Relaxed structures from a DFT study of Cl substituting for Si at the coincidence interface of C54 TiSi2(001) with Ti-terminated TiN(111)

They can include metastable forms and reference structures, such as a clean host or a free molecule. Learned potentials proposed many of the starting structures, and made any amorphous part.

A slab (ClN57Si83Ti118, net moment 9.8 μB), relaxed in r2SCAN with the first 59 atoms held:
259
Lattice="11.873 4.1324 0 2.3153 12.3972 0 0 0 33.44" pbc="T T F"
N 5.993 2.881 12.629
N 10.833 10.036 12.637
N 9.554 12.662 12.638
N 11.152 15.067 12.637
N 1.489 0.721 12.671
N 3.136 3.07 12.661
N 10.489 5.062 12.72
N 7.623 5.269 12.656
N 4.684 5.479 12.679
N 1.853 5.725 12.714
N 12.097 7.457 12.729
N 9.222 7.666 12.7
N 6.315 7.886 12.724
N 3.45 8.088 12.681
N 7.937 10.29 12.687
N 5.061 10.464 12.736
N 2.166 10.709 12.698
N 12.441 12.46 12.67
N 6.671 12.865 12.661
Ti 6.109 4.567 13.722
Ti 10.93 11.698 13.731
Ti 4.564 2.109 13.843
Ti 7.717 6.919 13.849
Ti 9.324 9.356 13.83
Ti 5.141 12.143 13.834
Ti 1.655 2.391 13.873
Ti 8.968 4.285 13.901
Ti 3.227 4.673 13.916
Ti 4.81 7.104 13.888
Ti 1.941 7.447 13.91
Ti 12.232 9.164 13.885
Ti 3.497 9.743 13.884
Ti 8.077 11.992 13.892
Ti 2.341 12.381 13.874
Ti 12.467 14.15 13.855
Ti 9.672 14.332 13.866
Ti 10.572 6.721 13.986
Ti 6.492 9.552 13.988
Si 6.182 6.657 16.047
Si 10.833 9.557 16.049
Si 13.532 13.508 16.039
Si 8.488 13.602 16.032
Si 1.203 1.204 16.094
Si 3.486 2.709 16.054
Si 8.522 5.519 16.061
Si 8.543 10.79 16.062
Si 3.856 11.013 16.078
Si 10.798 15.091 16.07
Ti 6.071 3.892 16.218
Si 3.765 5.577 16.19
Si 1.316 6.602 16.196
Ti 10.915 12.4 16.217
Ti 1.279 3.96 16.28
Ti 10.782 3.991 16.3
Ti 3.899 8.213 16.301
Ti 8.494 8.15 16.286
Ti 6.212 12.269 16.264
Si 6.184 9.599 16.443
Si 10.831 6.714 16.457
Ti 4.488 2.155 6.504
Ti 1.608 2.373 6.51
Ti 8.991 4.333 6.507
Ti 6.106 4.551 6.503
Ti 3.222 4.767 6.507
Ti 10.603 6.722 6.513
Ti 7.722 6.941 6.51
Ti 4.84 7.161 6.512
Ti 1.958 7.377 6.51
Ti 12.215 9.114 6.511
Ti 9.335 9.328 6.511
Ti 6.455 9.548 6.514
Ti 3.575 9.77 6.515
Ti 10.95 11.723 6.502
Ti 8.069 11.939 6.505
Ti 5.189 12.158 6.512
Ti 2.312 12.38 6.511
Ti 12.569 14.12 6.505
Ti 9.687 14.336 6.499
N 2.988 1.429 7.669
N 7.487 3.607 7.662
N 4.602 3.824 7.662
N 1.723 4.041 7.671
N 11.983 5.781 7.675
N 9.105 5.998 7.674
N 6.219 6.217 7.67
N 3.337 6.436 7.67
N 10.717 8.386 7.674
N 7.835 8.604 7.674
N 4.955 8.823 7.676
N 2.077 9.044 7.672
N 12.332 10.782 7.669
N 9.449 10.995 7.667
N 6.569 11.213 7.671
N 3.691 11.435 7.677
N 11.066 13.393 7.661
N 8.183 13.608 7.662
N 12.685 15.787 7.67
Ti 1.488 0.704 8.904
Ti 5.984 2.88 8.884
Ti 3.102 3.097 8.897
Ti 10.485 5.057 8.91
Ti 7.602 5.276 8.893
Ti 4.717 5.49 8.892
Ti 1.841 5.707 8.904
Ti 12.099 7.447 8.909
Ti 9.216 7.665 8.908
Ti 6.334 7.882 8.91
Ti 3.455 8.1 8.91
Ti 10.832 10.054 8.895
Ti 7.947 10.27 8.903
Ti 5.069 10.488 8.909
Ti 2.19 10.711 8.903
Ti 12.447 12.45 8.89
Ti 9.564 12.664 8.885
Ti 6.682 12.879 8.895
Ti 11.183 15.062 8.893
N 4.486 2.15 10.164
N 1.604 2.374 10.187
N 8.989 4.336 10.173
N 6.1 4.553 10.16
N 3.214 4.766 10.177
N 10.604 6.72 10.19
N 7.723 6.94 10.186
N 4.831 7.161 10.185
N 1.955 7.378 10.178
N 12.216 9.111 10.184
N 9.33 9.321 10.183
N 6.448 9.542 10.194
N 3.571 9.765 10.191
N 10.947 11.72 10.165
N 8.058 11.936 10.171
N 5.184 12.152 10.183
N 12.565 14.125 10.172
N 9.678 14.332 10.156
N 14.18 16.515 10.19
Ti 7.493 3.609 11.425
Ti 4.593 3.826 11.432
Ti 6.208 6.224 11.443
Ti 12.337 10.777 11.444
Ti 9.438 10.984 11.431
Ti 11.062 13.396 11.428
Ti 8.186 13.605 11.437
Ti 2.983 1.427 11.451
Ti 1.724 4.044 11.482
Ti 11.985 5.787 11.489
Ti 9.107 5.997 11.475
Ti 3.337 6.426 11.472
Ti 10.722 8.379 11.472
Ti 7.82 8.6 11.484
Ti 4.952 8.828 11.498
Ti 2.057 9.044 11.458
Ti 6.563 11.204 11.478
Ti 3.681 11.436 11.461
Ti 12.684 15.79 11.473
Ti 4.931 1.939 18.235
Ti 12.071 14.343 18.237
Si 7.368 3.344 18.299
Si 2.592 3.353 18.338
Si 4.873 4.683 18.316
Ti 7.314 6.072 18.328
Si 2.537 8.789 18.33
Ti 9.693 10.208 18.312
Si 2.578 11.594 18.314
Si 12.119 11.6 18.312
Si 9.622 12.947 18.293
Si 4.856 12.961 18.308
Si 9.642 4.727 18.385
Ti 2.56 6.072 18.384
Ti 12.094 6.057 18.417
Si 4.995 7.452 18.405
Si 9.691 7.476 18.432
Si 7.314 8.812 18.426
Si 12.011 8.818 18.397
Ti 4.899 10.228 18.408
Si 7.354 11.556 18.366
Si 5.008 3.317 20.444
Si 7.24 12.961 20.443
Si 11.999 12.966 20.44
Si 0.157 0.521 20.494
Ti 2.578 1.946 20.486
Si 2.541 4.684 20.497
Si 7.278 4.657 20.493
Ti 4.95 6.047 20.505
Ti 9.683 6.077 20.532
Si 7.351 7.45 20.523
Si 2.591 7.467 20.483
Si 12.091 7.472 20.505
Si 4.907 8.806 20.501
Si 9.641 8.845 20.518
Ti 2.546 10.206 20.452
Ti 7.311 10.215 20.527
Ti 12.06 10.224 20.5
Si 4.958 11.629 20.498
Si 9.726 11.621 20.46
Ti 9.653 14.337 20.452
Si 12.056 15.724 20.455
Si 1.368 2.642 22.625
Si 6.124 2.602 22.632
Ti 3.782 3.983 22.597
Ti 8.542 4.005 22.635
Si 1.411 5.376 22.621
Si 10.938 5.423 22.606
Si 3.712 6.74 22.593
Ti 6.102 8.113 22.623
Ti 10.878 8.164 22.613
Si 3.74 9.537 22.58
Si 6.073 10.888 22.64
Si 10.818 10.896 22.618
Ti 3.708 12.286 22.606
Ti 8.463 12.271 22.575
Ti 13.23 12.272 22.598
Si 6.127 13.641 22.616
Si 10.876 13.655 22.594
Si 13.189 15.002 22.575
Si 6.188 5.39 22.654
Si 8.469 6.77 22.685
Si 8.498 9.525 22.688
Si 1.45 1.269 24.735
Si 3.881 2.593 24.745
Ti 10.907 4.035 24.7
Si 3.795 5.375 24.706
Si 1.324 6.768 24.74
Si 10.844 6.787 24.73
Ti 3.724 8.117 24.708
Si 5.928 9.493 24.678
Si 3.657 10.911 24.68
Si 8.561 13.633 24.726
Si 13.281 13.651 24.708
Ti 1.408 4.005 24.808
Ti 6.231 4.009 24.84
Si 8.598 5.415 24.786
Si 6.065 6.764 24.839
Si 10.832 9.533 24.755
Si 8.537 10.982 24.753
Ti 6.093 12.253 24.797
Ti 10.874 12.279 24.78
Si 10.887 14.958 24.788
Ti 8.428 8.165 24.882
Si 7.093 10.254 26.51
Si 4.819 4.816 26.846
Ti 2.48 5.873 26.816
Ti 12.204 6.276 26.826
Ti 4.552 10.177 26.836
Si 4.781 12.999 26.845
Ti 5.218 1.865 26.876
Si 2.916 3.149 26.883
Si 7.672 3.152 26.925
Si 9.76 4.731 26.922
Ti 7.33 6.011 26.894
Si 9.93 7.462 26.906
Si 11.899 9.003 26.867
Ti 9.649 10.308 26.918
Si 12.186 11.587 26.853
Ti 12.335 14.384 26.873
Si 4.853 7.446 26.993
Si 2.591 8.447 27.022
Si 2.456 11.968 27.016
Si 7.936 8.369 27.654
Cl 8.557 12.427 28.235

A slab (N57Si84Ti118, net moment 9.8 μB), relaxed in r2SCAN with the first 59 atoms held:
259
Lattice="11.873 4.1324 0 2.3153 12.3972 0 0 0 33.44" pbc="T T F"
N 5.993 2.881 12.629
N 10.833 10.036 12.637
N 9.554 12.662 12.638
N 11.152 15.067 12.637
N 1.489 0.721 12.671
N 3.136 3.07 12.661
N 10.489 5.062 12.72
N 7.623 5.269 12.656
N 4.684 5.479 12.679
N 1.853 5.725 12.714
N 12.097 7.457 12.729
N 9.222 7.666 12.7
N 6.315 7.886 12.724
N 3.45 8.088 12.681
N 7.937 10.29 12.687
N 5.061 10.464 12.736
N 2.166 10.709 12.698
N 12.441 12.46 12.67
N 6.671 12.865 12.661
Ti 6.109 4.567 13.722
Ti 10.93 11.698 13.731
Ti 4.564 2.109 13.843
Ti 7.717 6.919 13.849
Ti 9.324 9.356 13.83
Ti 5.141 12.143 13.834
Ti 1.655 2.391 13.873
Ti 8.968 4.285 13.901
Ti 3.227 4.673 13.916
Ti 4.81 7.104 13.888
Ti 1.941 7.447 13.91
Ti 12.232 9.164 13.885
Ti 3.497 9.743 13.884
Ti 8.077 11.992 13.892
Ti 2.341 12.381 13.874
Ti 12.467 14.15 13.855
Ti 9.672 14.332 13.866
Ti 10.572 6.721 13.986
Ti 6.492 9.552 13.988
Si 6.182 6.657 16.047
Si 10.833 9.557 16.049
Si 13.532 13.508 16.039
Si 8.488 13.602 16.032
Si 1.203 1.204 16.094
Si 3.486 2.709 16.054
Si 8.522 5.519 16.061
Si 8.543 10.79 16.062
Si 3.856 11.013 16.078
Si 10.798 15.091 16.07
Ti 6.071 3.892 16.218
Si 3.765 5.577 16.19
Si 1.316 6.602 16.196
Ti 10.915 12.4 16.217
Ti 1.279 3.96 16.28
Ti 10.782 3.991 16.3
Ti 3.899 8.213 16.301
Ti 8.494 8.15 16.286
Ti 6.212 12.269 16.264
Si 6.184 9.599 16.443
Si 10.831 6.714 16.457
Ti 4.487 2.155 6.504
Ti 1.608 2.373 6.51
Ti 8.99 4.333 6.506
Ti 6.106 4.551 6.503
Ti 3.222 4.767 6.507
Ti 10.603 6.722 6.513
Ti 7.722 6.941 6.51
Ti 4.84 7.161 6.512
Ti 1.958 7.377 6.51
Ti 12.215 9.113 6.511
Ti 9.335 9.328 6.511
Ti 6.455 9.548 6.514
Ti 3.575 9.77 6.515
Ti 10.95 11.723 6.502
Ti 8.069 11.938 6.505
Ti 5.188 12.158 6.512
Ti 2.312 12.379 6.511
Ti 12.569 14.119 6.505
Ti 9.687 14.336 6.499
N 2.988 1.429 7.669
N 7.487 3.607 7.662
N 4.602 3.824 7.662
N 1.723 4.041 7.671
N 11.983 5.781 7.675
N 9.105 5.998 7.674
N 6.219 6.217 7.67
N 3.337 6.436 7.67
N 10.717 8.386 7.674
N 7.835 8.603 7.674
N 4.955 8.823 7.676
N 2.077 9.044 7.672
N 12.332 10.782 7.669
N 9.449 10.995 7.667
N 6.569 11.213 7.671
N 3.691 11.435 7.677
N 11.066 13.393 7.661
N 8.183 13.608 7.662
N 12.685 15.787 7.67
Ti 1.488 0.704 8.904
Ti 5.984 2.88 8.884
Ti 3.102 3.097 8.897
Ti 10.485 5.057 8.91
Ti 7.602 5.276 8.893
Ti 4.717 5.49 8.892
Ti 1.841 5.706 8.904
Ti 12.099 7.447 8.909
Ti 9.216 7.665 8.908
Ti 6.334 7.881 8.91
Ti 3.455 8.1 8.91
Ti 10.832 10.054 8.895
Ti 7.947 10.269 8.903
Ti 5.069 10.488 8.909
Ti 2.19 10.711 8.903
Ti 12.447 12.45 8.89
Ti 9.564 12.664 8.885
Ti 6.682 12.879 8.895
Ti 11.183 15.062 8.893
N 4.486 2.15 10.164
N 1.604 2.374 10.187
N 8.989 4.336 10.173
N 6.1 4.553 10.16
N 3.214 4.766 10.177
N 10.604 6.72 10.19
N 7.723 6.94 10.186
N 4.831 7.16 10.185
N 1.955 7.378 10.179
N 12.216 9.111 10.184
N 9.33 9.321 10.183
N 6.448 9.542 10.194
N 3.571 9.765 10.191
N 10.947 11.72 10.165
N 8.058 11.936 10.171
N 5.184 12.152 10.183
N 12.565 14.125 10.172
N 9.678 14.332 10.156
N 14.18 16.515 10.19
Ti 7.493 3.609 11.425
Ti 4.593 3.826 11.432
Ti 6.208 6.224 11.443
Ti 12.336 10.777 11.443
Ti 9.438 10.984 11.431
Ti 11.062 13.397 11.429
Ti 8.186 13.605 11.437
Ti 2.983 1.428 11.451
Ti 1.724 4.044 11.482
Ti 11.985 5.787 11.489
Ti 9.107 5.997 11.475
Ti 3.337 6.426 11.472
Ti 10.722 8.378 11.472
Ti 7.82 8.6 11.484
Ti 4.952 8.828 11.498
Ti 2.056 9.044 11.458
Ti 6.563 11.204 11.478
Ti 3.681 11.436 11.461
Ti 12.684 15.79 11.473
Ti 4.927 1.936 18.24
Ti 12.068 14.342 18.236
Si 7.366 3.342 18.299
Si 2.591 3.355 18.331
Si 4.874 4.69 18.311
Ti 7.313 6.077 18.322
Si 2.537 8.793 18.334
Ti 9.694 10.213 18.319
Si 2.579 11.588 18.319
Si 12.123 11.605 18.312
Si 9.617 12.948 18.297
Si 4.853 12.954 18.304
Si 9.643 4.728 18.382
Ti 2.561 6.076 18.38
Ti 12.095 6.056 18.414
Si 4.995 7.457 18.41
Si 9.689 7.474 18.429
Si 7.312 8.815 18.43
Si 12.014 8.822 18.391
Ti 4.9 10.227 18.41
Si 7.358 11.556 18.37
Si 4.997 3.32 20.435
Si 11.992 12.966 20.442
Si 12.058 15.719 20.444
Si 0.171 0.519 20.49
Ti 2.587 1.94 20.467
Si 2.535 4.684 20.478
Si 7.27 4.668 20.475
Ti 4.941 6.052 20.508
Ti 9.678 6.075 20.529
Si 7.348 7.448 20.524
Si 2.589 7.467 20.485
Si 12.089 7.476 20.493
Si 4.904 8.81 20.515
Si 9.65 8.838 20.513
Ti 2.552 10.2 20.471
Ti 7.303 10.215 20.538
Ti 12.047 10.236 20.494
Si 4.97 11.629 20.505
Si 9.72 11.629 20.48
Si 7.243 12.951 20.459
Ti 9.659 14.339 20.461
Si 1.37 2.61 22.571
Si 6.122 2.655 22.591
Ti 3.765 4.009 22.584
Ti 8.537 4.019 22.591
Si 1.412 5.415 22.571
Si 6.187 5.386 22.641
Si 10.934 5.4 22.59
Si 3.719 6.781 22.61
Ti 6.121 8.126 22.632
Ti 10.892 8.155 22.615
Si 3.76 9.537 22.619
Ti 3.713 12.266 22.611
Ti 8.467 12.272 22.611
Ti 13.22 12.287 22.59
Si 10.86 13.649 22.642
Si 6.134 13.659 22.628
Si 13.183 15.008 22.559
Si 8.468 6.756 22.696
Si 8.516 9.477 22.652
Si 6.07 10.894 22.669
Si 10.806 10.895 22.659
Si 1.46 1.263 24.724
Si 3.686 2.673 24.719
Ti 1.38 4.021 24.668
Ti 10.91 4.013 24.69
Si 3.789 5.407 24.709
Si 10.878 6.732 24.713
Si 1.309 6.773 24.718
Si 5.986 9.479 24.711
Si 8.537 10.834 24.704
Si 3.671 10.941 24.744
Si 8.392 13.705 24.68
Si 13.196 13.661 24.704
Si 10.913 15.072 24.695
Ti 6.15 3.982 24.821
Si 8.597 5.365 24.81
Si 6.133 6.726 24.805
Ti 3.73 8.132 24.792
Si 10.942 9.494 24.778
Ti 8.493 8.154 24.906
Ti 6.17 12.266 24.88
Ti 10.742 12.292 24.909
Si 7.157 10.134 26.644
Si 9.65 14.553 26.622
Ti 4.776 2.043 26.841
Si 4.816 4.842 26.833
Ti 12.211 6.14 26.842
Ti 2.594 6.174 26.821
Si 2.304 8.804 26.805
Si 8.482 12.29 26.837
Si 2.562 3.537 26.867
Ti 7.363 5.913 26.898
Si 9.962 7.287 26.89
Si 5.195 7.42 26.945
Si 12.187 8.811 26.898
Ti 4.64 10.073 26.857
Ti 9.738 10.052 26.917
Si 12.154 11.492 26.873
Si 2.525 11.768 26.898
Si 4.75 12.862 26.869
Ti 12.145 14.47 26.866
Si 9.859 4.699 26.98
Si 8.021 8.181 27.732
